Relaxed structures from a DFT study of an adlayer of Me-amd on Ni/Si-terminated NiSi(111)

They can include metastable forms and reference structures, such as a clean host or a free molecule. Learned potentials proposed many of the starting structures, and made any amorphous part.

A slab (C8H18N4Ni42Si48), relaxed in rev-vdW-DF2 with the first 51 atoms held:
120
Lattice="12.2077 0 0 -3.6401 9.4845 0 0 0 27.5" pbc="T T F"
Si 10.925 0.632 6
Si 5.643 3.794 6
Si 0.36 6.955 6
Ni 10.224 2.833 6.214
Ni 4.942 5.995 6.214
Ni -0.341 9.156 6.214
Si 5.426 0.475 6.349
Si 0.144 3.637 6.349
Si 7.069 6.798 6.349
Si 1.746 1.488 6.425
Si 8.671 4.65 6.425
Si 3.389 7.811 6.425
Ni 3.874 2.291 6.56
Ni -1.409 5.453 6.56
Ni 5.516 8.614 6.56
Si 8.455 1.331 6.774
Si 3.172 4.492 6.774
Si -2.11 7.654 6.774
Ni 6.365 2.25 7.511
Ni 1.083 5.412 7.511
Ni 8.008 8.573 7.511
Ni -0.119 1.743 7.78
Ni 6.806 4.905 7.78
Ni 1.523 8.066 7.78
Si 9.998 2.662 8.517
Si 4.716 5.824 8.517
Si -0.567 8.985 8.517
Ni 2.372 1.702 8.731
Ni 9.297 4.863 8.731
Ni 4.015 8.025 8.731
Si 6.102 0.357 8.942
Si 4.499 2.505 8.866
Si 0.82 3.518 8.942
Si -0.783 5.667 8.866
Si 7.745 6.68 8.942
Si 6.142 8.828 8.866
Ni 8.229 1.16 9.077
Ni 2.947 4.321 9.077
Ni -2.336 7.483 9.077
Si 0.603 0.2 9.291
Si 7.528 3.361 9.291
Si 2.246 6.522 9.291
Ni 10.721 1.119 10.028
Ni 5.438 4.28 10.028
Ni 0.156 7.441 10.028
Ni 4.236 0.612 10.296
Ni -1.046 3.773 10.296
Ni 5.879 6.934 10.296
Si 2.147 1.531 11.033
Si 9.072 4.692 11.033
Si 3.789 7.854 11.033
Ni 6.734 0.591 11.246
Ni 1.436 3.721 11.261
Ni 8.335 6.884 11.278
Si 8.876 1.371 11.421
Si 3.576 4.509 11.419
Si -1.726 7.635 11.403
Si 5.174 2.389 11.456
Si -0.109 5.526 11.507
Si 6.801 8.708 11.454
Ni -3.267 9.465 11.523
Ni 7.307 3.17 11.589
Ni 2.047 6.338 11.582
Si 1.387 8.55 11.681
Si -0.338 2.215 11.809
Si 6.598 5.377 11.777
Ni 9.767 3.166 12.573
Ni 4.466 6.289 12.644
Ni -0.839 9.391 12.602
Ni 3.295 2.533 12.824
Ni 4.941 8.946 12.84
Ni -1.957 5.832 12.953
Si 1.301 3.396 13.643
Si 6.568 0.246 13.658
Ni 5.707 2.417 13.715
Ni 0.57 5.653 13.731
Si 8.166 6.557 13.675
Ni 7.395 8.809 13.672
Si 0.879 0.28 13.765
Ni 1.302 8.076 13.799
Si 4.233 4.288 13.944
Si 9.486 1.231 14.024
Ni -0.569 1.944 14.038
Si 7.832 3.159 13.951
Ni 6.422 4.971 13.952
Si -0.862 7.537 14.067
Si 4.158 0.756 14.195
Si 2.73 6.307 14.178
Si 5.779 7.257 14.228
Si -1.051 4.137 14.25
N -1.227 8.008 15.846
N 3.464 0.658 15.912
N 3.121 6.566 16.035
N 5.326 7.426 16.016
H -1.766 6.004 16.105
H 7.093 8.538 16.125
H 4.562 2.405 16.241
H 1.138 5.924 16.181
C -0.959 9.181 16.451
C -1.911 6.965 16.619
C 3.73 1.862 16.713
H 2.856 2.537 16.726
C 4.211 7.018 16.659
H 9.209 7.144 16.672
C 6.374 8.076 16.819
C 1.965 6.181 16.859
H 6.92 7.35 17.447
H 5.961 8.877 17.45
H 2.181 5.292 17.476
H 1.632 7.01 17.505
H -1.497 6.875 17.635
H 4.023 1.611 17.743
C -1.583 9.459 17.796
H 1.756 1.027 17.862
H -2.476 8.847 17.952
C 4.207 7.096 18.167
H 3.86 8.089 18.5
H 3.543 6.348 18.607
H 5.211 6.942 18.577
H -0.881 9.259 18.623

A slab (C12H27N6Ni42Si48), relaxed in rev-vdW-DF2 with the first 51 atoms held:
135
Lattice="12.2077 0 0 -3.6401 9.4845 0 0 0 27.5" pbc="T T F"
Si 10.925 0.632 6
Si 5.643 3.794 6
Si 0.36 6.955 6
Ni 10.224 2.833 6.214
Ni 4.942 5.995 6.214
Ni -0.341 9.156 6.214
Si 5.426 0.475 6.349
Si 0.144 3.637 6.349
Si 7.069 6.798 6.349
Si 1.746 1.488 6.425
Si 8.671 4.65 6.425
Si 3.389 7.811 6.425
Ni 3.874 2.291 6.56
Ni -1.409 5.453 6.56
Ni 5.516 8.614 6.56
Si 8.455 1.331 6.774
Si 3.172 4.492 6.774
Si -2.11 7.654 6.774
Ni 6.365 2.25 7.511
Ni 1.083 5.412 7.511
Ni 8.008 8.573 7.511
Ni -0.119 1.743 7.78
Ni 6.806 4.905 7.78
Ni 1.523 8.066 7.78
Si 9.998 2.662 8.517
Si 4.716 5.824 8.517
Si -0.567 8.985 8.517
Ni 2.372 1.702 8.731
Ni 9.297 4.863 8.731
Ni 4.015 8.025 8.731
Si 6.102 0.357 8.942
Si 4.499 2.505 8.866
Si 0.82 3.518 8.942
Si -0.783 5.667 8.866
Si 7.745 6.68 8.942
Si 6.142 8.828 8.866
Ni 8.229 1.16 9.077
Ni 2.947 4.321 9.077
Ni -2.336 7.483 9.077
Si 0.603 0.2 9.291
Si 7.528 3.361 9.291
Si 2.246 6.522 9.291
Ni 10.721 1.119 10.028
Ni 5.438 4.28 10.028
Ni 0.156 7.441 10.028
Ni 4.236 0.612 10.296
Ni -1.046 3.773 10.296
Ni 5.879 6.934 10.296
Si 2.147 1.531 11.033
Si 9.072 4.692 11.033
Si 3.789 7.854 11.033
Ni 6.703 0.561 11.256
Ni 1.42 3.723 11.256
Ni 8.345 6.885 11.255
Si 8.862 1.374 11.39
Si 5.16 2.39 11.433
Si 3.579 4.536 11.39
Si -0.123 5.551 11.433
Si -1.703 7.697 11.39
Si 6.802 8.712 11.433
Ni 7.31 3.154 11.551
Ni 2.028 6.315 11.551
Ni -3.255 9.477 11.551
Si -0.327 2.208 11.873
Si 6.598 5.37 11.873
Si 1.315 8.531 11.873
Ni 2.844 0.008 12.598
Ni 9.769 3.169 12.598
Ni 4.487 6.331 12.598
Ni 3.263 2.645 12.812
Ni -2.019 5.807 12.811
Ni 4.906 8.968 12.812
Si 6.538 0.357 13.628
Ni 5.732 2.57 13.644
Si 1.255 3.518 13.628
Ni 0.45 5.732 13.644
Si 8.181 6.68 13.628
Ni 7.374 8.893 13.644
Si 0.916 0.165 13.873
Si 9.491 1.252 13.913
Si 7.842 3.326 13.873
Si 4.209 4.414 13.913
Si 2.559 6.488 13.873
Si -1.074 7.575 13.913
Si 4.124 1.077 14.242
Ni -0.531 2.015 14.182
Si -1.159 4.238 14.242
Ni 6.395 5.176 14.181
Si 5.767 7.399 14.242
Ni 1.112 8.338 14.182
N 3.653 1.094 16.005
H 3.24 3.143 15.987
N -1.63 4.256 16.005
H -2.041 6.305 15.987
N 5.296 7.415 16.005
H 4.886 9.464 15.99
N 11.398 2.107 16.178
N 6.117 5.266 16.177
N 0.834 8.43 16.178
H 0.268 0.345 16.479
H 7.212 3.516 16.485
H 1.918 6.672 16.48
C 3.031 2.265 16.616
C 9.957 5.427 16.616
C 4.673 8.586 16.617
H 1.933 2.166 16.678
C 10.788 3.129 16.738
H 8.859 5.33 16.678
C 5.505 6.287 16.737
H 3.575 8.489 16.675
C 0.224 9.451 16.738
H 10.808 0.252 17.049
C 11.684 0.922 16.977
H 5.537 3.399 17.025
C 6.405 4.081 16.973
H 0.248 6.571 17.042
C 1.121 7.245 16.976
H 3.439 2.467 17.62
H -1.843 5.628 17.62
H 5.078 8.784 17.622
H -0.181 1.173 17.996
H 6.727 4.329 17.999
H 1.458 7.496 17.997
C 10.293 3.098 18.163
C 5.005 6.252 18.161
C -0.271 9.42 18.163
H 2.425 0.487 18.254
H 9.348 3.649 18.254
H 4.064 6.809 18.251
H 10.122 2.07 18.499
H 4.825 5.223 18.489
H -0.443 8.392 18.498
H 4.094 0.403 18.851
H -1.19 3.567 18.851
H 5.73 6.71 18.854

A slab (C12H27N6Ni42Si48), relaxed in rev-vdW-DF2 with the first 51 atoms held:
135
Lattice="12.2077 0 0 -3.6401 9.4845 0 0 0 27.5" pbc="T T F"
Si 10.925 0.632 6
Si 5.643 3.794 6
Si 0.36 6.955 6
Ni 10.224 2.833 6.214
Ni 4.942 5.995 6.214
Ni -0.341 9.156 6.214
Si 5.426 0.475 6.349
Si 0.144 3.637 6.349
Si 7.069 6.798 6.349
Si 1.746 1.488 6.425
Si 8.671 4.65 6.425
Si 3.389 7.811 6.425
Ni 3.874 2.291 6.56
Ni -1.409 5.453 6.56
Ni 5.516 8.614 6.56
Si 8.455 1.331 6.774
Si 3.172 4.492 6.774
Si -2.11 7.654 6.774
Ni 6.365 2.25 7.511
Ni 1.083 5.412 7.511
Ni 8.008 8.573 7.511
Ni -0.119 1.743 7.78
Ni 6.806 4.905 7.78
Ni 1.523 8.066 7.78
Si 9.998 2.662 8.517
Si 4.716 5.824 8.517
Si -0.567 8.985 8.517
Ni 2.372 1.702 8.731
Ni 9.297 4.863 8.731
Ni 4.015 8.025 8.731
Si 6.102 0.357 8.942
Si 4.499 2.505 8.866
Si 0.82 3.518 8.942
Si -0.783 5.667 8.866
Si 7.745 6.68 8.942
Si 6.142 8.828 8.866
Ni 8.229 1.16 9.077
Ni 2.947 4.321 9.077
Ni -2.336 7.483 9.077
Si 0.603 0.2 9.291
Si 7.528 3.361 9.291
Si 2.246 6.522 9.291
Ni 10.721 1.119 10.028
Ni 5.438 4.28 10.028
Ni 0.156 7.441 10.028
Ni 4.236 0.612 10.296
Ni -1.046 3.773 10.296
Ni 5.879 6.934 10.296
Si 2.147 1.531 11.033
Si 9.072 4.692 11.033
Si 3.789 7.854 11.033
Ni 1.42 3.73 11.232
Ni 6.696 0.579 11.294
Ni 8.34 6.878 11.261
Si 8.864 1.366 11.405
Si 5.152 2.404 11.387
Si 3.571 4.552 11.401
Si -1.699 7.703 11.414
Si 6.795 8.708 11.437
Ni 7.323 3.159 11.543
Si -0.128 5.551 11.468
Ni 2.025 6.318 11.549
Ni -3.261 9.481 11.544
Si 1.304 8.537 11.796
Si -0.314 2.214 11.867
Si 6.572 5.367 11.887
Ni 2.832 0.034 12.593
Ni 9.797 3.175 12.59
Ni 3.27 2.66 12.772
Ni -2.024 5.832 12.847
Ni 4.4 6.242 12.799
Ni 4.898 8.95 12.839
Ni 5.814 2.529 13.555
Si 1.268 3.565 13.592
Si 8.163 6.68 13.62
Ni 7.361 8.906 13.636
Si 6.502 0.276 13.667
Ni 0.435 5.793 13.699
Si 2.473 6.739 13.816
Si 0.904 0.175 13.867
Si 9.492 1.263 13.927
Si 7.883 3.324 13.863
Si -1.129 7.636 13.999
Ni 1.005 8.379 14.022
Si 4.254 4.159 14.131
Si 4.152 1.162 14.24
Ni -0.521 2.03 14.17
Si -1.145 4.249 14.248
Ni 6.384 5.123 14.187
Si 5.801 7.371 14.256
N 3.584 3.907 15.895
H 9.752 6.127 15.938
N 3.751 1.542 16.006
N -1.492 4.279 16.042
H 4.533 9.223 15.958
H 3.564 5.987 16.086
N 5.578 7.422 16.067
N -0.73 2.11 16.172
N 6.342 5.248 16.194
H 11.415 0.033 16.315
H 6.373 3.178 16.39
H 0.768 9.089 16.41
C 3.391 2.735 16.523
C 3.158 5.114 16.609
H 2.059 5.219 16.606
C -1.962 5.499 16.692
C 4.934 8.552 16.73
C -1.142 3.194 16.788
C 6.026 6.366 16.807
C 3.793 0.378 16.901
C 11.777 0.891 16.904
H 0.661 0.753 17.006
C 6.699 4.062 16.959
H 7.793 3.97 17.081
H -1.133 6.088 17.128
H -0.846 9.417 17.06
H 4.087 8.219 17.357
H 5.629 9.138 17.355
H 9.506 5.282 17.478
H 3.529 5.125 17.647
H 1.846 3.437 17.839
H 4.252 0.63 17.869
H 11.314 0.848 17.903
C 2.712 2.76 17.872
H 6.222 4.03 17.954
H 2.356 1.769 18.162
C -1.236 3.316 18.291
C 6.147 6.559 18.299
H 6.518 7.57 18.518
H 9.929 3.207 18.633
H -0.89 4.306 18.617
H 3.387 3.127 18.664
H 6.839 5.837 18.742
H -0.631 2.56 18.8
H 5.172 6.457 18.805

A slab (C12H27N6Ni42Si48), relaxed in rev-vdW-DF2 with the first 51 atoms held:
135
Lattice="12.2077 0 0 -3.6401 9.4845 0 0 0 27.5" pbc="T T F"
Si 10.925 0.632 6
Si 5.643 3.794 6
Si 0.36 6.955 6
Ni 10.224 2.833 6.214
Ni 4.942 5.995 6.214
Ni -0.341 9.156 6.214
Si 5.426 0.475 6.349
Si 0.144 3.637 6.349
Si 7.069 6.798 6.349
Si 1.746 1.488 6.425
Si 8.671 4.65 6.425
Si 3.389 7.811 6.425
Ni 3.874 2.291 6.56
Ni -1.409 5.453 6.56
Ni 5.516 8.614 6.56
Si 8.455 1.331 6.774
Si 3.172 4.492 6.774
Si -2.11 7.654 6.774
Ni 6.365 2.25 7.511
Ni 1.083 5.412 7.511
Ni 8.008 8.573 7.511
Ni -0.119 1.743 7.78
Ni 6.806 4.905 7.78
Ni 1.523 8.066 7.78
Si 9.998 2.662 8.517
Si 4.716 5.824 8.517
Si -0.567 8.985 8.517
Ni 2.372 1.702 8.731
Ni 9.297 4.863 8.731
Ni 4.015 8.025 8.731
Si 6.102 0.357 8.942
Si 4.499 2.505 8.866
Si 0.82 3.518 8.942
Si -0.783 5.667 8.866
Si 7.745 6.68 8.942
Si 6.142 8.828 8.866
Ni 8.229 1.16 9.077
Ni 2.947 4.321 9.077
Ni -2.336 7.483 9.077
Si 0.603 0.2 9.291
Si 7.528 3.361 9.291
Si 2.246 6.522 9.291
Ni 10.721 1.119 10.028
Ni 5.438 4.28 10.028
Ni 0.156 7.441 10.028
Ni 4.236 0.612 10.296
Ni -1.046 3.773 10.296
Ni 5.879 6.934 10.296
Si 2.147 1.531 11.033
Si 9.072 4.692 11.033
Si 3.789 7.854 11.033
Ni 1.421 3.73 11.232
Ni 6.697 0.579 11.294
Ni 8.341 6.878 11.26
Si 8.865 1.366 11.405
Si 5.153 2.404 11.387
Si 3.571 4.552 11.401
Si -1.699 7.703 11.414
Si 6.796 8.708 11.437
Ni 7.323 3.158 11.543
Si -0.128 5.551 11.467
Ni 2.025 6.318 11.549
Ni -3.26 9.481 11.544
Si 1.304 8.537 11.796
Si -0.314 2.214 11.867
Si 6.573 5.367 11.887
Ni 2.833 0.034 12.593
Ni 9.798 3.175 12.589
Ni 3.271 2.66 12.772
Ni -2.023 5.831 12.847
Ni 4.401 6.242 12.799
Ni 4.899 8.949 12.84
Ni 5.815 2.528 13.554
Si 1.27 3.565 13.592
Si 8.164 6.68 13.619
Ni 7.363 8.906 13.636
Si 6.503 0.275 13.668
Ni 0.436 5.793 13.698
Si 2.474 6.738 13.817
Si 0.906 0.175 13.866
Si 9.493 1.263 13.927
Si 7.884 3.323 13.862
Si -1.128 7.636 13.999
Ni 1.006 8.379 14.022
Si 4.256 4.158 14.13
Si 4.153 1.162 14.24
Ni -0.519 2.03 14.17
Si -1.144 4.249 14.247
Ni 6.386 5.122 14.186
Si 5.804 7.37 14.256
N 3.591 3.907 15.896
H 9.753 6.126 15.941
N 3.757 1.542 16.007
N -1.486 4.28 16.042
H 4.556 9.231 15.964
H 3.573 5.987 16.085
N 5.588 7.422 16.068
N -0.722 2.112 16.172
N 6.35 5.247 16.193
H 11.431 0.035 16.317
H 6.398 3.176 16.384
H 0.775 9.088 16.408
C 3.401 2.736 16.525
C 3.171 5.115 16.611
H 2.071 5.221 16.616
C -1.952 5.502 16.693
C 4.949 8.553 16.734
C -1.13 3.197 16.788
C 6.038 6.366 16.806
C 3.804 0.378 16.902
C 11.79 0.895 16.905
H 0.673 0.761 17.009
C 6.708 4.062 16.959
H 7.802 3.98 17.097
H -1.12 6.093 17.119
H -0.834 9.418 17.068
H 4.099 8.223 17.357
H 5.647 9.131 17.364
H 9.524 5.285 17.487
H 3.548 5.127 17.647
H 4.27 0.63 17.867
H 11.325 0.852 17.904
C 2.732 2.762 17.879
H 1.869 3.441 17.854
H 6.218 4.023 17.947
H 2.376 1.771 18.171
C -1.209 3.324 18.292
C 6.17 6.56 18.297
H 6.557 7.566 18.512
H 9.959 3.218 18.644
H -0.858 4.314 18.612
H 3.415 3.126 18.666
H 6.854 5.829 18.738
H -0.601 2.568 18.797
H 5.196 6.474 18.808

A slab (C12H27N6Ni42Si48), relaxed in rev-vdW-DF2 with the first 51 atoms held:
135
Lattice="12.2077 0 0 -3.6401 9.4845 0 0 0 27.5" pbc="T T F"
Si 10.925 0.632 6
Si 5.643 3.794 6
Si 0.36 6.955 6
Ni 10.224 2.833 6.214
Ni 4.942 5.995 6.214
Ni -0.341 9.156 6.214
Si 5.426 0.475 6.349
Si 0.144 3.637 6.349
Si 7.069 6.798 6.349
Si 1.746 1.488 6.425
Si 8.671 4.65 6.425
Si 3.389 7.811 6.425
Ni 3.874 2.291 6.56
Ni -1.409 5.453 6.56
Ni 5.516 8.614 6.56
Si 8.455 1.331 6.774
Si 3.172 4.492 6.774
Si -2.11 7.654 6.774
Ni 6.365 2.25 7.511
Ni 1.083 5.412 7.511
Ni 8.008 8.573 7.511
Ni -0.119 1.743 7.78
Ni 6.806 4.905 7.78
Ni 1.523 8.066 7.78
Si 9.998 2.662 8.517
Si 4.716 5.824 8.517
Si -0.567 8.985 8.517
Ni 2.372 1.702 8.731
Ni 9.297 4.863 8.731
Ni 4.015 8.025 8.731
Si 6.102 0.357 8.942
Si 4.499 2.505 8.866
Si 0.82 3.518 8.942
Si -0.783 5.667 8.866
Si 7.745 6.68 8.942
Si 6.142 8.828 8.866
Ni 8.229 1.16 9.077
Ni 2.947 4.321 9.077
Ni -2.336 7.483 9.077
Si 0.603 0.2 9.291
Si 7.528 3.361 9.291
Si 2.246 6.522 9.291
Ni 10.721 1.119 10.028
Ni 5.438 4.28 10.028
Ni 0.156 7.441 10.028
Ni 4.236 0.612 10.296
Ni -1.046 3.773 10.296
Ni 5.879 6.934 10.296
Si 2.147 1.531 11.033
Si 9.072 4.692 11.033
Si 3.789 7.854 11.033
Ni 6.736 0.604 11.261
Ni 1.414 3.733 11.296
Ni 8.357 6.885 11.284
Si 8.88 1.377 11.424
Si 3.571 4.487 11.43
Si -1.71 7.646 11.413
Si 6.819 8.712 11.425
Si 5.197 2.39 11.488
Si -0.112 5.545 11.495
Ni -3.248 9.468 11.532
Ni 7.335 3.174 11.586
Ni 2.045 6.339 11.603
Si 6.607 5.374 11.73
Si 1.394 8.554 11.671
Si -0.337 2.206 11.758
Ni 4.464 6.277 12.611
Ni -0.794 9.399 12.606
Ni 9.714 3.148 12.701
Ni 4.949 8.886 12.791
Ni 3.324 2.524 12.85
Ni -1.949 5.834 12.972
Si 1.274 3.327 13.645
Ni 7.423 8.765 13.632
Si 6.635 0.289 13.672
Ni 0.562 5.613 13.736
Si 8.163 6.511 13.656
Si 0.918 0.182 13.8
Ni 5.814 2.461 13.767
Ni 1.337 8.081 13.787
Ni -0.56 1.838 13.928
Ni 6.392 4.989 13.877
Si 9.494 1.104 13.96
Si 4.232 4.303 13.971
Si -0.826 7.541 14.078
Si 4.224 0.774 14.204
Si 7.959 3.373 14.153
Si -1.086 4.108 14.23
Si 2.734 6.266 14.187
Si 5.804 7.228 14.183
N 3.554 0.654 15.948
H -2.302 6.277 15.938
N -1.146 8.011 15.889
N 8.439 3.565 16.018
N -1.413 3.765 16.043
N 3.117 6.81 16.009
N 5.407 7.395 15.981
H 4.168 2.648 16.069
H 7.47 7.548 16.223
H 0.646 4.032 16.268
H 6.424 4.018 16.288
H 1.16 6.151 16.26
C -0.733 9.11 16.543
C 9.622 3.474 16.639
C 4.204 7.332 16.584
C 3.773 1.872 16.74
C -1.877 6.995 16.651
C 1.913 6.702 16.84
C 6.565 7.78 16.797
C -0.193 3.632 16.852
C 7.241 3.563 16.868
H 6.588 8.867 16.998
H 6.922 2.539 17.137
H 0.036 2.577 17.078
H 1.478 7.691 17.069
H 2.832 2.246 17.174
H -2.706 7.436 17.226
H -1.215 6.443 17.343
H 4.515 1.722 17.544
H 6.592 7.22 17.747
H -0.269 4.203 17.792
H 7.394 4.159 17.782
H 2.12 6.163 17.781
C 4.083 7.886 17.987
C -1.041 9.217 18.017
C 9.666 2.986 18.07
H 3.102 8.352 18.132
H 1.582 0.138 18.171
H 10.498 2.282 18.199
H 4.849 8.642 18.183
H 8.741 2.47 18.341
H 3.299 0.397 18.531
H -1.001 8.238 18.506
H 4.187 7.092 18.746
H 9.821 3.811 18.786

A slab (C16H36N8Ni42Si48), relaxed in rev-vdW-DF2 with the first 51 atoms held:
150
Lattice="12.2077 0 0 -3.6401 9.4845 0 0 0 27.5" pbc="T T F"
Si 10.925 0.632 6
Si 5.643 3.794 6
Si 0.36 6.955 6
Ni 10.224 2.833 6.214
Ni 4.942 5.995 6.214
Ni -0.341 9.156 6.214
Si 5.426 0.475 6.349
Si 0.144 3.637 6.349
Si 7.069 6.798 6.349
Si 1.746 1.488 6.425
Si 8.671 4.65 6.425
Si 3.389 7.811 6.425
Ni 3.874 2.291 6.56
Ni -1.409 5.453 6.56
Ni 5.516 8.614 6.56
Si 8.455 1.331 6.774
Si 3.172 4.492 6.774
Si -2.11 7.654 6.774
Ni 6.365 2.25 7.511
Ni 1.083 5.412 7.511
Ni 8.008 8.573 7.511
Ni -0.119 1.743 7.78
Ni 6.806 4.905 7.78
Ni 1.523 8.066 7.78
Si 9.998 2.662 8.517
Si 4.716 5.824 8.517
Si -0.567 8.985 8.517
Ni 2.372 1.702 8.731
Ni 9.297 4.863 8.731
Ni 4.015 8.025 8.731
Si 6.102 0.357 8.942
Si 4.499 2.505 8.866
Si 0.82 3.518 8.942
Si -0.783 5.667 8.866
Si 7.745 6.68 8.942
Si 6.142 8.828 8.866
Ni 8.229 1.16 9.077
Ni 2.947 4.321 9.077
Ni -2.336 7.483 9.077
Si 0.603 0.2 9.291
Si 7.528 3.361 9.291
Si 2.246 6.522 9.291
Ni 10.721 1.119 10.028
Ni 5.438 4.28 10.028
Ni 0.156 7.441 10.028
Ni 4.236 0.612 10.296
Ni -1.046 3.773 10.296
Ni 5.879 6.934 10.296
Si 2.147 1.531 11.033
Si 9.072 4.692 11.033
Si 3.789 7.854 11.033
Ni 6.713 0.58 11.256
Ni 1.416 3.741 11.279
Ni 8.356 6.892 11.283
Si 8.852 1.349 11.432
Si 3.571 4.486 11.4
Si -1.707 7.655 11.413
Si 6.773 8.719 11.445
Si 5.218 2.382 11.48
Si -0.112 5.543 11.504
Ni -3.272 9.463 11.517
Ni 7.35 3.161 11.591
Ni 2.048 6.328 11.595
Si -0.316 2.212 11.737
Si 6.616 5.372 11.715
Si 1.381 8.531 11.672
Ni 4.466 6.27 12.607
Ni -0.748 9.402 12.592
Ni 9.698 3.102 12.744
Ni 3.332 2.513 12.811
Ni 4.9 8.932 12.894
Ni -1.927 5.852 12.979
Si 1.274 3.341 13.641
Si 8.182 6.514 13.646
Ni 7.45 8.756 13.626
Si 0.936 0.216 13.741
Ni 5.838 2.46 13.755
Ni 0.572 5.632 13.755
Ni 1.418 8.132 13.83
Ni -0.554 1.847 13.893
Si 4.257 4.271 13.879
Ni 6.398 4.991 13.851
Si 7.932 3.368 14.123
Si -0.767 7.588 14.069
Si 6.796 0.336 14.197
Si 4.268 0.823 14.169
Si 9.535 0.998 14.187
Si -1.111 4.1 14.245
Si 2.759 6.292 14.17
Si 5.82 7.235 14.165
N 3.396 0.879 15.832
N -1.121 8.168 15.857
H 4.208 2.79 16.023
N 8.308 3.617 16.017
N 5.55 7.014 16.009
N 7.115 0.176 16.109
N 9.371 0.802 16.075
H 11.398 1.284 16.142
N 10.644 4.009 16.073
H -1.728 6.207 16.103
N 3.283 6.388 16.053
H 6.412 2.795 16.216
H 7.441 7.839 16.166
H 0.48 3.803 16.34
H 1.257 6.067 16.277
H 1.644 8.694 16.293
C -0.963 9.383 16.409
C 3.467 2.158 16.534
H 2.499 2.689 16.485
C 4.469 6.522 16.646
C 8.259 0.448 16.738
C 9.428 3.936 16.664
C -1.785 7.148 16.657
C 10.59 1.025 16.848
C 7.094 3.42 16.813
C 6.789 7.187 16.766
H 9.355 7.37 16.806
C 2.171 5.932 16.875
H 7.325 6.234 16.912
C 2.361 9.219 16.94
C -0.397 4.051 16.952
H 6.564 4.367 17.006
H 2.257 4.861 17.127
H 10.908 0.129 17.403
H 5.49 0.585 17.427
H -0.234 5.047 17.391
H 10.482 1.848 17.567
H 3.769 2.042 17.59
H -1.301 7.024 17.642
C 2.021 0.203 17.736
H 1.547 1.194 17.702
H 6.616 7.663 17.744
H 2.686 8.519 17.723
H 7.301 2.918 17.77
H -0.463 3.317 17.772
H 2.072 6.506 17.812
H -2.389 8.958 17.994
C 9.337 4.265 18.144
H 4.208 4.986 18.116
C 4.597 6.016 18.068
C 8.295 0.355 18.252
H 8.411 4.818 18.352
H 5.629 6.002 18.427
H 10.18 4.881 18.47
H 2.762 0.222 18.556
H 4.725 8.79 18.58
H 7.378 0.768 18.692
H 9.148 0.887 18.678
H 9.32 3.36 18.774
H 3.996 6.61 18.775
